Relaxed structures from a DFT study of these cases:
- the reaction Co(PEt3)* + PEt3(g) → Co(PEt3)2* at a top Co atom (originally bonded to 5 Cl) on CoCl2(10-14)
- the reaction Co(PEt3)2* + 2 Cl* → Co vacancy + CoCl2(PEt3)2(g) at a top Co atom (originally bonded to 5 Cl) on CoCl2(10-14)
- the reaction Co* + 2 Cl* → Co vacancy + CoCl2(g) at a top Co atom (originally bonded to 5 Cl) on CoCl2(10-14)
- the reaction Co* + 2 Cl* + 2 PEt3(g) → Co vacancy + CoCl2(PEt3)2(g) at a top Co atom (originally bonded to 5 Cl) on CoCl2(10-14)
- the etch reaction CoCl2(s) + 2 PEt3(g) → CoCl2(PEt3)2(g) of bulk CoCl2 (R-3m)
- a top Co atom (originally bonded to 5 Cl) carrying 1 PEt3 on CoCl2(10-14)
- a top Co atom (originally bonded to 5 Cl) carrying 2 PEt3 on CoCl2(10-14)

They can include metastable forms and reference structures, such as a clean host or a free molecule. Learned potentials proposed many of the starting structures, and made any amorphous part.

A slab (C12Cl48Co24H30P2, net moment 72 μB), relaxed in r2SCAN+rVV10 with the first 18 atoms held:
116
Lattice="12.6963 0 0 4.9352 11.6979 0 0 0 27.5" pbc="T T F"
Cl 12.586 0.162 6.004
Cl 2.826 2.115 6
Cl 5.766 4.064 6.002
Cl 8.706 6.013 6.003
Cl 11.646 7.96 6.004
Cl 14.584 9.909 6.005
Cl 7.898 0.851 6.411
Cl 10.836 2.801 6.411
Cl 13.774 4.753 6.413
Cl 4.016 6.702 6.414
Cl 6.955 8.65 6.414
Cl 9.894 10.598 6.411
Co 10.335 0.365 6.519
Co 13.272 2.317 6.518
Co 3.514 4.268 6.518
Co 6.454 6.216 6.52
Co 9.395 8.165 6.52
Co 12.332 10.114 6.519
Cl 10.194 0.574 8.849
Co 7.783 1.014 8.795
Co 10.743 2.955 8.81
Cl 8.358 3.373 8.832
Co 13.682 4.912 8.839
Co 3.903 6.87 8.844
Co 6.828 8.818 8.836
Co 9.792 10.757 8.809
Cl 5.391 1.418 8.863
Cl 13.147 2.529 8.857
Cl 3.379 4.483 8.861
Cl 11.303 5.315 8.913
Cl 6.308 6.436 8.86
Cl 14.213 7.265 8.886
Cl 9.245 8.373 8.86
Cl 4.448 9.208 8.904
Cl 12.195 10.32 8.853
Cl 7.408 11.161 8.885
Cl 7.723 1.136 11.211
Cl 10.672 3.007 11.243
Cl 5.902 3.923 11.243
Cl 9.772 10.845 11.23
Cl 0.028 0.015 11.321
Co 5.304 1.554 11.304
Co 8.29 3.467 11.254
Cl 13.633 5.029 11.29
Cl 8.857 5.824 11.299
Cl 3.837 6.967 11.313
Co 14.153 7.443 11.301
Cl 6.741 8.923 11.289
Co 7.402 11.256 11.319
Co 11.254 5.341 11.36
Co 4.307 9.347 11.382
Cl 14.675 9.705 11.359
Cl 2.956 1.874 11.498
Cl 11.756 7.706 11.601
H 11.913 10.898 12.819
Co 5.626 4.046 13.554
Co 8.64 5.907 13.62
H 12.589 9.527 13.648
H 14.234 11.355 13.634
Co 5.366 11.617 13.575
Cl 5.408 1.689 13.748
Cl 8.193 3.546 13.686
Cl 11.102 5.217 13.806
C 12.235 10.553 13.797
Cl 7.578 11.167 13.799
Cl 14.099 7.326 13.916
Cl 4.253 9.674 13.867
Cl 3.395 4.272 13.968
Co 11.686 7.466 14.04
Cl 6.399 6.139 14.182
Cl 9.397 7.992 14.188
Co 2.927 1.965 14.293
Cl 13.181 2.013 14.337
C 13.383 11.407 14.319
H 8.143 0.756 14.404
H 11.367 10.555 14.458
H 9.927 2.021 15.394
H 16.181 11.607 15.745
H 4.869 7.528 15.911
Co 14.128 8.492 15.925
H 13.806 5.271 15.971
P 13.944 10.826 15.951
C 10.433 0.173 16.426
C 10.182 1.677 16.396
H 3.531 5.282 16.442
Cl 11.973 7.884 16.369
Cl 3.311 1.691 16.469
H 11.09 2.203 16.696
H 11.694 10.787 16.747
H 4.605 9.898 16.764
H 7.454 0.69 16.912
H 14.246 3.897 16.977
C 14.164 4.985 16.96
C 4.711 7.743 16.971
H 6.227 9.275 17.005
H 9.378 1.972 17.073
C 12.586 11.324 17.075
C 2.842 5.586 17.235
P 15.641 7.415 17.298
C 5.185 9.151 17.304
H 15.687 11.543 17.42
H 5.28 6.991 17.53
H 13.416 5.295 17.69
H 3.263 5.213 18.176
H 5.116 9.366 18.372
C 12.874 11.027 18.541
H 13.053 9.961 18.699
H 13.746 11.576 18.903
H 13.242 7.61 19.075
C 15.408 7.872 19.06
H 15.437 8.965 19.115
H 12.022 11.313 19.159
H 3.584 7.504 19.611
H 14.137 6.247 19.738
C 14.116 7.335 19.669
H 13.978 7.73 20.677

A slab (C12Cl48Co24H30P2, net moment 72 μB), relaxed in r2SCAN+rVV10 with the first 18 atoms held:
116
Lattice="12.6963 0 0 4.9352 11.6979 0 0 0 27.5" pbc="T T F"
Cl 12.586 0.162 6.004
Cl 2.826 2.115 6
Cl 5.766 4.064 6.002
Cl 8.706 6.013 6.003
Cl 11.646 7.96 6.004
Cl 14.584 9.909 6.005
Cl 7.898 0.851 6.411
Cl 10.836 2.801 6.411
Cl 13.774 4.753 6.413
Cl 4.016 6.702 6.414
Cl 6.955 8.65 6.414
Cl 9.894 10.598 6.411
Co 10.335 0.365 6.519
Co 13.272 2.317 6.518
Co 3.514 4.268 6.518
Co 6.454 6.216 6.52
Co 9.395 8.165 6.52
Co 12.332 10.114 6.519
Co 7.802 0.996 8.809
Cl 5.416 1.418 8.841
Co 10.731 2.964 8.816
Co 13.663 4.931 8.847
Co 6.83 8.807 8.824
Co 9.809 10.749 8.798
Cl 7.419 11.163 8.844
Cl 10.198 0.576 8.854
Cl 13.131 2.536 8.853
Cl 8.344 3.353 8.854
Cl 3.369 4.487 8.859
Cl 11.281 5.314 8.901
Cl 6.306 6.432 8.858
Co 3.893 6.877 8.858
Cl 14.218 7.259 8.935
Cl 9.249 8.376 8.86
Cl 4.464 9.211 8.895
Cl 12.203 10.316 8.855
Cl 5.854 3.904 11.245
Cl 9.78 10.874 11.227
Co 7.409 11.243 11.247
Cl 0.062 0.072 11.293
Cl 7.707 1.112 11.262
Co 5.34 1.542 11.261
Cl 2.94 1.938 11.284
Cl 10.641 3.022 11.263
Co 8.263 3.454 11.284
Cl 13.585 4.998 11.297
Cl 8.786 5.801 11.277
Cl 3.863 6.978 11.323
Cl 6.763 8.946 11.273
Cl 14.719 9.726 11.304
Co 11.207 5.384 11.352
Co 14.147 7.428 11.43
Co 4.317 9.36 11.381
Cl 11.716 7.713 11.516
H 12.367 10.197 12.819
Co 0.443 0 13.542
Co 2.877 2.201 13.608
Co 5.707 4.192 13.562
Co 8.672 6.037 13.6
Cl 8.097 3.581 13.723
Cl 7.618 11.347 13.72
Cl 5.233 1.772 13.75
Cl 11 5.295 13.809
Cl 14.003 7.433 13.814
Cl 4.389 9.714 13.816
C 12.305 10.493 13.866
H 11.572 11.294 13.949
H 9.018 0.19 14.012
Cl 3.431 4.399 14.016
Co 11.695 7.561 14.045
Cl 9.375 8.164 13.978
H 14.434 10.194 14.065
Cl 6.425 6.286 14.16
Cl 13.35 2.115 14.36
C 13.672 10.899 14.396
H 11.889 9.667 14.46
H 3.643 7.374 15.514
H 7.417 1.149 15.764
H 16.021 11.404 15.886
H 14.158 5.605 15.995
H 10.211 1.195 16.214
P 13.726 10.948 16.221
Cl 11.678 7.781 16.373
H 5.711 8.469 16.36
H 11.433 11.553 16.524
C 10.347 0.162 16.555
C 7.426 0.432 16.592
C 3.919 7.289 16.568
H 4.447 6.337 16.684
H 3.483 4.375 16.948
H 4.308 9.403 16.87
C 4.818 8.445 16.987
H 2.007 3.431 17.059
C 14.35 5.556 17.071
Co 13.458 8.905 17.309
C 2.501 4.336 17.419
H 13.367 5.5 17.546
P 15.056 7.191 17.522
C 7.499 1.164 17.927
C 10.836 0.106 17.999
H 8.361 1.831 17.966
H 5.139 8.355 18.026
H 11.804 0.603 18.088
H 6.606 1.778 18.057
H 15.887 10.772 18.336
H 2.644 4.23 18.495
H 10.141 0.587 18.685
H 7.557 0.467 18.763
H 3.798 6.314 19.244
C 15.627 6.983 19.257
Cl 12.949 9.542 19.338
H 15.98 7.961 19.591
H 14.198 5.476 19.926
C 14.548 6.47 20.207
H 13.693 7.144 20.225
H 14.945 6.405 21.221

A slab (C12Cl48Co24H30P2, net moment 72 μB), relaxed in r2SCAN+rVV10 with the first 18 atoms held:
116
Lattice="12.6963 0 0 4.9352 11.6979 0 0 0 27.5" pbc="T T F"
Cl 12.586 0.162 6.004
Cl 2.826 2.115 6
Cl 5.766 4.064 6.002
Cl 8.706 6.013 6.003
Cl 11.646 7.96 6.004
Cl 14.584 9.909 6.005
Cl 7.898 0.851 6.411
Cl 10.836 2.801 6.411
Cl 13.774 4.753 6.413
Cl 4.016 6.702 6.414
Cl 6.955 8.65 6.414
Cl 9.894 10.598 6.411
Co 10.335 0.365 6.519
Co 13.272 2.317 6.518
Co 3.514 4.268 6.518
Co 6.454 6.216 6.52
Co 9.395 8.165 6.52
Co 12.332 10.114 6.519
Co 7.803 0.992 8.808
Cl 5.416 1.414 8.84
Co 10.731 2.961 8.812
Co 6.827 8.81 8.826
Co 9.809 10.745 8.796
Cl 7.42 11.164 8.842
Cl 10.198 0.572 8.853
Cl 13.134 2.538 8.851
Cl 8.341 3.35 8.85
Cl 3.373 4.489 8.86
Co 13.669 4.933 8.85
Cl 11.286 5.313 8.9
Cl 6.304 6.436 8.86
Co 3.891 6.881 8.862
Cl 14.219 7.261 8.949
Cl 9.247 8.374 8.86
Cl 4.458 9.216 8.901
Cl 12.204 10.312 8.855
Cl 5.848 3.897 11.245
Cl 9.779 10.866 11.224
Co 7.409 11.246 11.246
Cl 0.071 0.083 11.279
Cl 7.711 1.109 11.261
Co 5.343 1.534 11.257
Cl 2.946 1.941 11.296
Cl 10.635 3.009 11.253
Co 8.258 3.451 11.278
Cl 13.596 4.993 11.302
Co 11.214 5.37 11.344
Cl 8.791 5.793 11.266
Cl 3.866 6.986 11.331
Cl 6.76 8.951 11.277
Cl 14.712 9.731 11.338
Co 4.313 9.374 11.387
Co 14.155 7.426 11.459
Cl 11.726 7.699 11.54
H 12.509 10.218 12.847
Co 0.45 0.023 13.53
Co 2.892 2.185 13.625
Co 5.708 4.188 13.561
Co 8.665 6.014 13.587
Cl 5.255 1.751 13.736
Cl 8.085 3.581 13.734
Cl 7.622 11.341 13.724
Cl 10.997 5.238 13.78
Cl 14.021 7.433 13.846
Cl 4.349 9.77 13.818
H 11.366 11.125 13.847
C 12.237 10.473 13.869
Cl 9.396 8.122 14.009
Cl 3.455 4.366 14.122
Cl 6.406 6.307 14.073
Co 11.714 7.477 14.063
H 8.599 0.454 14.318
Cl 13.368 2.128 14.361
H 11.909 9.564 14.393
H 14.336 10.576 14.362
C 13.409 11.102 14.611
H 11.026 0.308 15.59
H 3.705 7.274 15.745
H 10.164 10.71 15.671
H 6.663 1.078 16.184
Cl 11.686 7.506 16.391
H 3.909 8.884 16.352
P 13.195 11.003 16.425
H 14.236 5.75 16.549
H 6.038 7.684 16.548
C 10.917 0.228 16.673
C 3.898 7.839 16.663
C 10.34 11.067 16.685
C 6.691 0.18 16.811
H 9.165 1.496 16.783
H 16.176 10.926 16.968
H 9.486 11.686 16.969
C 9.48 0.495 17.099
H 11.596 0.952 17.127
H 3.799 4.856 17.125
C 5.25 7.466 17.268
H 10.36 10.201 17.348
Co 13.191 8.91 17.396
H 5.315 6.408 17.519
C 14.621 5.858 17.568
P 15.105 7.62 17.716
H 6.812 0.51 17.848
H 2.552 3.808 17.784
C 2.991 4.806 17.854
H 9.379 0.453 18.188
H 13.756 5.735 18.228
H 5.461 8.037 18.173
H 3.417 4.912 18.853
H 4.195 9.62 19.069
C 15.685 7.839 19.438
Cl 12.442 9.364 19.404
H 3.813 7.148 19.631
H 15.239 9.949 19.616
C 16.093 9.281 19.731
H 14.848 7.551 20.079
H 16.454 9.374 20.757

A slab (C12Cl48Co24H30P2, net moment 70 μB), relaxed in r2SCAN+rVV10 with the first 18 atoms held:
116
Lattice="12.6963 0 0 4.9352 11.6979 0 0 0 27.5" pbc="T T F"
Cl 12.586 0.162 6.004
Cl 2.826 2.115 6
Cl 5.766 4.064 6.002
Cl 8.706 6.013 6.003
Cl 11.646 7.96 6.004
Cl 14.584 9.909 6.005
Cl 7.898 0.851 6.411
Cl 10.836 2.801 6.411
Cl 13.774 4.753 6.413
Cl 4.016 6.702 6.414
Cl 6.955 8.65 6.414
Cl 9.894 10.598 6.411
Co 10.335 0.365 6.519
Co 13.272 2.317 6.518
Co 3.514 4.268 6.518
Co 6.454 6.216 6.52
Co 9.395 8.165 6.52
Co 12.332 10.114 6.519
Co 7.791 1.001 8.813
Co 10.728 2.969 8.813
Cl 8.342 3.37 8.845
Co 13.661 4.921 8.823
Co 3.916 6.852 8.833
Co 6.852 8.813 8.836
Cl 4.468 9.229 8.775
Co 9.78 10.759 8.831
Cl 10.197 0.573 8.857
Cl 5.397 1.408 8.855
Cl 13.126 2.522 8.853
Cl 3.376 4.477 8.852
Cl 11.28 5.33 8.888
Cl 6.319 6.437 8.856
Cl 14.247 7.265 8.918
Cl 9.245 8.383 8.864
Cl 12.188 10.318 8.857
Cl 7.387 11.159 8.937
Co 4.28 9.358 11.105
Cl 7.719 1.113 11.23
Cl 10.649 3.048 11.24
Cl 13.587 4.975 11.238
Co 5.345 1.512 11.287
Cl 2.948 1.954 11.301
Co 8.269 3.47 11.267
Cl 5.867 3.911 11.276
Co 11.218 5.403 11.348
Cl 8.806 5.865 11.313
Cl 3.908 6.96 11.282
Cl 6.695 8.921 11.303
Cl 9.73 10.851 11.279
Co 14.178 7.345 11.397
Cl 11.753 7.8 11.404
Co 7.353 11.249 11.411
Cl 14.763 9.632 11.49
Cl 4.922 11.628 11.528
Co 2.868 2.159 13.639
Co 5.85 4.156 13.607
Co 8.856 6.147 13.637
Cl 5.302 1.656 13.689
Cl 8.176 3.582 13.667
Co 11.936 8.113 13.727
Co 12.42 0.439 13.818
Cl 10.109 0.501 13.814
Cl 11.077 5.381 13.755
Cl 14.014 7.123 13.751
Cl 7.322 11.497 13.796
Cl 13.327 2.512 14.18
Cl 3.63 4.29 14.232
Cl 6.62 6.275 14.274
Cl 9.679 8.216 14.329
Cl 12.673 10.076 14.711
H 10.261 2.617 15.228
H 3.704 7.953 15.275
H 7.468 1.492 15.371
Cl 17.174 10.67 15.571
Co 14.81 10.961 15.717
H 3.701 6.411 16.113
H 14.146 7.54 16.185
C 10.292 2.569 16.315
C 3.604 7.488 16.254
C 7.569 1.57 16.456
H 8.917 4.247 16.484
H 11.329 2.335 16.571
H 10.614 4.666 16.645
H 7.456 2.627 16.715
P 9.303 1.101 16.819
H 11.696 8.787 16.832
H 11.475 11.392 16.816
H 5.508 1.113 16.857
C 9.867 3.913 16.903
H 4.439 7.832 16.867
C 14.946 7.799 16.878
C 6.493 0.735 17.137
P 14.676 9.537 17.38
H 14.785 7.205 17.785
H 12.359 7.464 17.795
C 12.022 8.5 17.831
H 9.769 3.899 17.99
H 6.565 0.779 18.227
H 16.868 10.058 18.203
C 13.11 9.433 18.358
H 12.714 10.445 18.438
H 11.154 8.543 18.491
H 11.566 0.834 18.665
C 9.417 1.235 18.657
C 15.938 9.775 18.702
H 8.757 2.053 18.965
H 11.15 2.51 18.974
H 8.999 0.33 19.099
H 3.914 7.742 19.111
C 10.84 1.482 19.159
H 15.619 10.642 19.28
H 13.404 9.13 19.368
C 16.167 8.588 19.634
H 15.244 8.245 20.105
H 10.907 1.304 20.234
H 4.156 8.877 20.434

A slab (C12Cl48Co24H30P2, net moment 70 μB), relaxed in r2SCAN+rVV10 with the first 18 atoms held:
116
Lattice="12.6963 0 0 4.9352 11.6979 0 0 0 27.5" pbc="T T F"
Cl 12.586 0.162 6.004
Cl 2.826 2.115 6
Cl 5.766 4.064 6.002
Cl 8.706 6.013 6.003
Cl 11.646 7.96 6.004
Cl 14.584 9.909 6.005
Cl 7.898 0.851 6.411
Cl 10.836 2.801 6.411
Cl 13.774 4.753 6.413
Cl 4.016 6.702 6.414
Cl 6.955 8.65 6.414
Cl 9.894 10.598 6.411
Co 10.335 0.365 6.519
Co 13.272 2.317 6.518
Co 3.514 4.268 6.518
Co 6.454 6.216 6.52
Co 9.395 8.165 6.52
Co 12.332 10.114 6.519
Co 7.792 1 8.814
Co 10.728 2.966 8.812
Cl 8.339 3.369 8.845
Co 13.662 4.92 8.823
Co 3.916 6.85 8.836
Co 6.849 8.816 8.835
Cl 4.464 9.231 8.778
Co 9.779 10.758 8.831
Cl 10.199 0.573 8.857
Cl 5.397 1.407 8.853
Cl 13.127 2.52 8.852
Cl 3.378 4.476 8.852
Cl 11.279 5.326 8.891
Cl 6.32 6.441 8.856
Cl 14.25 7.263 8.927
Cl 9.242 8.383 8.864
Cl 12.189 10.318 8.857
Cl 7.384 11.162 8.931
Co 4.283 9.361 11.11
Cl 7.719 1.111 11.232
Cl 10.645 3.044 11.24
Cl 13.59 4.966 11.239
Co 5.346 1.508 11.283
Cl 2.951 1.959 11.295
Co 8.266 3.468 11.268
Cl 5.868 3.912 11.272
Cl 8.808 5.864 11.311
Cl 3.915 6.96 11.286
Cl 6.691 8.926 11.303
Cl 9.724 10.849 11.275
Co 11.219 5.395 11.354
Co 14.18 7.335 11.408
Cl 11.75 7.789 11.403
Co 7.348 11.259 11.404
Cl 14.769 9.623 11.518
Cl 4.92 11.638 11.534
Co 2.895 2.177 13.634
Co 5.872 4.177 13.597
Co 8.875 6.154 13.632
Cl 5.303 1.653 13.68
Cl 8.172 3.58 13.672
Co 11.946 8.148 13.714
Cl 10.153 0.507 13.838
Co 12.467 0.477 13.834
Cl 11.063 5.348 13.762
Cl 13.982 7.097 13.764
Cl 7.313 11.511 13.79
Cl 13.362 2.559 14.164
Cl 3.666 4.304 14.245
Cl 6.64 6.298 14.258
Cl 9.7 8.217 14.335
Cl 12.713 10.097 14.665
H 3.618 8.233 15.021
H 7.464 1.502 15.345
H 10.252 2.642 15.264
H 3.865 6.651 15.736
Cl 17.241 10.902 15.731
Co 14.86 11.006 15.758
C 3.714 7.705 15.968
H 14.295 7.474 16.246
C 7.548 1.591 16.429
C 10.286 2.58 16.35
H 4.606 8.081 16.466
H 11.32 2.32 16.599
H 8.919 4.257 16.591
H 7.432 2.651 16.677
H 10.622 4.676 16.66
H 5.483 1.143 16.818
P 9.27 1.123 16.832
C 15.15 7.85 16.812
H 11.445 11.419 16.778
C 9.891 3.922 16.959
C 6.464 0.759 17.103
H 12.312 9.348 17.098
P 14.669 9.531 17.378
H 15.222 7.245 17.723
H 9.853 3.907 18.049
C 12.947 9.282 17.982
H 12.804 7.114 18.097
H 6.531 0.796 18.193
H 4.837 10.365 18.318
H 4.732 8.632 18.585
H 12.705 10.149 18.603
H 11.44 0.672 18.731
C 9.333 1.239 18.668
C 12.659 7.985 18.736
H 8.722 2.098 18.963
H 11.148 2.377 19.023
C 4.394 9.6 18.953
C 15.569 9.683 18.98
H 8.835 0.359 19.081
H 11.618 7.98 19.063
C 10.756 1.377 19.207
H 15.243 10.607 19.456
H 13.282 7.861 19.623
H 15.171 8.867 19.592
H 4.786 9.724 19.965
H 10.785 1.203 20.284

A slab (C12Cl48Co24H30P2, net moment 70 μB), relaxed in r2SCAN+rVV10 with the first 18 atoms held:
116
Lattice="12.6963 0 0 4.9352 11.6979 0 0 0 27.5" pbc="T T F"
Cl 12.586 0.162 6.004
Cl 2.826 2.115 6
Cl 5.766 4.064 6.002
Cl 8.706 6.013 6.003
Cl 11.646 7.96 6.004
Cl 14.584 9.909 6.005
Cl 7.898 0.851 6.411
Cl 10.836 2.801 6.411
Cl 13.774 4.753 6.413
Cl 4.016 6.702 6.414
Cl 6.955 8.65 6.414
Cl 9.894 10.598 6.411
Co 10.335 0.365 6.519
Co 13.272 2.317 6.518
Co 3.514 4.268 6.518
Co 6.454 6.216 6.52
Co 9.395 8.165 6.52
Co 12.332 10.114 6.519
Co 7.8 0.999 8.829
Cl 13.129 2.521 8.848
Co 10.73 2.967 8.813
Co 13.673 4.912 8.817
Co 3.92 6.858 8.843
Co 6.826 8.82 8.831
Co 9.789 10.751 8.823
Cl 10.193 0.58 8.855
Cl 5.419 1.407 8.9
Cl 8.343 3.368 8.871
Cl 3.391 4.469 8.852
Cl 11.284 5.318 8.887
Cl 6.324 6.436 8.859
Cl 14.253 7.238 8.905
Cl 9.235 8.38 8.861
Cl 4.455 9.216 8.855
Cl 12.188 10.321 8.856
Cl 7.404 11.168 8.885
Cl 13.605 4.953 11.231
Cl 12.699 0.051 11.295
Cl 7.743 1.115 11.282
Co 5.367 1.461 11.345
Cl 2.97 1.943 11.319
Cl 10.646 3.046 11.258
Co 8.279 3.472 11.294
Cl 5.871 3.901 11.28
Co 11.244 5.386 11.343
Cl 8.83 5.875 11.3
Cl 3.91 6.964 11.304
Cl 6.69 8.945 11.298
Co 4.255 9.391 11.279
Cl 14.666 9.651 11.305
Cl 9.716 10.825 11.269
Co 7.332 11.251 11.323
Co 14.21 7.347 11.393
Cl 11.776 7.762 11.38
Co 5.973 4.46 13.513
Co 12.752 0.412 13.593
Co 3.07 2.246 13.63
Co 8.971 6.297 13.588
Cl 5.284 1.522 13.749
Cl 8.135 3.673 13.724
Co 12.07 8.08 13.676
Cl 7.268 11.386 13.746
Cl 11.094 5.381 13.769
Cl 14.094 7.025 13.756
Cl 4.152 9.76 13.851
Cl 10.586 0.863 14.211
Cl 3.827 4.386 14.25
Cl 6.731 6.55 14.166
Cl 13.582 2.503 14.264
Cl 9.84 8.314 14.333
Cl 12.999 10.035 14.377
H 4.013 7.418 15.193
H 7.402 0.669 15.346
Co 15.246 10.594 15.391
H 8.638 1.877 15.491
H 5.783 9.355 15.99
C 7.994 1.224 16.075
H 15.376 6.982 16.217
C 3.687 7.402 16.234
H 0.103 0.061 16.359
H 6.555 2.774 16.386
H 11.55 1.925 16.679
H 4.592 5.521 16.725
P 16.233 9.149 16.77
H 11.146 10.682 16.797
P 9.104 0.014 16.878
H 10.133 2.92 16.94
H 12.097 9.222 16.898
C 5.301 9.673 16.917
C 7.1 2.048 16.993
H 5.664 6.887 16.991
C 4.631 6.551 17.081
C 5.523 11.162 17.138
H 6.588 11.398 17.107
C 10.824 2.232 17.428
H 6.357 1.439 17.509
C 11.751 10.078 17.475
H 7.669 2.607 17.74
H 5.748 9.093 17.729
C 10.091 1.045 18.046
H 13.743 8.194 18.016
H 4.36 6.546 18.139
C 12.908 10.875 18.065
H 5.13 11.501 18.099
H 11.353 2.786 18.206
H 11.106 9.717 18.278
C 15.729 8.945 18.532
H 10.795 0.381 18.553
H 14.86 6.957 18.561
C 14.551 7.99 18.719
H 13.501 10.258 18.737
H 12.52 11.695 18.677
H 9.39 1.392 18.813
H 15.513 9.932 18.945
H 3.908 8.576 19.075
H 14.145 8.065 19.73

A slab (C12Cl48Co24H30P2, net moment 72 μB), relaxed in r2SCAN+rVV10 with the first 18 atoms held:
116
Lattice="12.6963 0 0 4.9352 11.6979 0 0 0 27.5" pbc="T T F"
Cl 12.586 0.162 6.004
Cl 2.826 2.115 6
Cl 5.766 4.064 6.002
Cl 8.706 6.013 6.003
Cl 11.646 7.96 6.004
Cl 14.584 9.909 6.005
Cl 7.898 0.851 6.411
Cl 10.836 2.801 6.411
Cl 13.774 4.753 6.413
Cl 4.016 6.702 6.414
Cl 6.955 8.65 6.414
Cl 9.894 10.598 6.411
Co 10.335 0.365 6.519
Co 13.272 2.317 6.518
Co 3.514 4.268 6.518
Co 6.454 6.216 6.52
Co 9.395 8.165 6.52
Co 12.332 10.114 6.519
Co 7.803 0.991 8.815
Co 10.736 2.949 8.808
Cl 8.341 3.357 8.845
Co 13.67 4.924 8.822
Co 6.833 8.824 8.832
Co 9.789 10.757 8.816
Cl 10.201 0.568 8.856
Cl 5.413 1.414 8.867
Cl 13.135 2.526 8.853
Cl 3.377 4.475 8.854
Cl 11.275 5.307 8.862
Cl 6.319 6.432 8.857
Co 3.915 6.863 8.859
Cl 14.242 7.265 8.91
Cl 9.246 8.385 8.854
Cl 4.465 9.208 8.929
Cl 12.193 10.318 8.856
Cl 7.405 11.178 8.895
Cl 10.65 3.035 11.245
Cl 13.585 4.996 11.247
Cl 7.737 1.104 11.256
Co 5.364 1.507 11.291
Cl 2.972 1.963 11.34
Co 8.272 3.462 11.254
Cl 5.868 3.899 11.305
Co 11.213 5.381 11.295
Cl 8.79 5.842 11.296
Cl 3.873 6.924 11.315
Cl 11.699 7.758 11.308
Cl 6.799 8.933 11.275
Cl 9.746 10.859 11.266
Co 7.359 11.266 11.335
Cl 0.039 0.043 11.413
Co 14.172 7.407 11.377
Co 4.358 9.323 11.41
Cl 14.741 9.68 11.43
Co 5.776 4.079 13.634
Co 8.748 6.036 13.63
Co 11.725 7.915 13.62
Cl 5.312 1.641 13.731
Co 2.825 2.092 13.669
Cl 8.198 3.589 13.669
Cl 11.075 5.422 13.726
Co 12.63 0.074 13.754
Cl 13.931 7.229 13.758
Cl 4.562 9.476 13.804
Cl 7.399 11.401 13.784
Cl 12.315 10.098 14.216
Cl 13.305 2.248 14.31
Cl 3.552 4.222 14.302
Cl 6.508 6.195 14.289
Cl 9.5 8.128 14.305
Cl 10.504 0.396 14.757
H 7.533 1.551 15.271
H 3.066 6.923 15.435
Co 14.109 10.44 15.576
H 4.44 7.914 15.8
H 10.617 11.379 16.16
C 7.783 1.721 16.32
H 8.807 2.102 16.308
C 3.579 7.425 16.256
H 12.493 7.4 16.347
H 6.941 3.696 16.462
H 13.653 6.127 16.665
H 5.779 2.419 16.813
H 4.709 5.71 16.848
P 15.174 8.766 16.846
C 6.819 2.722 16.945
H 17.096 11.139 16.855
H 11.236 9.117 17.017
H 5.376 9.684 17.014
P 7.849 0.055 17.056
C 13.06 6.911 17.141
C 11.021 11.266 17.17
C 4.023 6.42 17.313
C 4.706 10.357 17.552
H 3.187 5.847 17.717
H 9.707 9.639 17.7
C 10.777 9.852 17.678
H 5.585 0.303 17.808
H 12.346 6.437 17.816
C 13.934 7.906 17.897
H 7.001 2.865 18.013
H 4.553 6.891 18.144
C 16.196 9.616 18.119
H 10.42 0.803 18.232
H 13.319 8.683 18.36
H 5.277 10.826 18.355
H 9.447 2.209 18.623
H 14.477 7.408 18.706
H 11.168 9.706 18.688
H 15.536 10.303 18.654
C 8.363 0.337 18.799
H 3.813 8.859 18.845
C 9.638 1.172 18.899
H 7.539 0.823 19.331
H 13.434 11.055 19.265
H 10.03 1.163 19.917
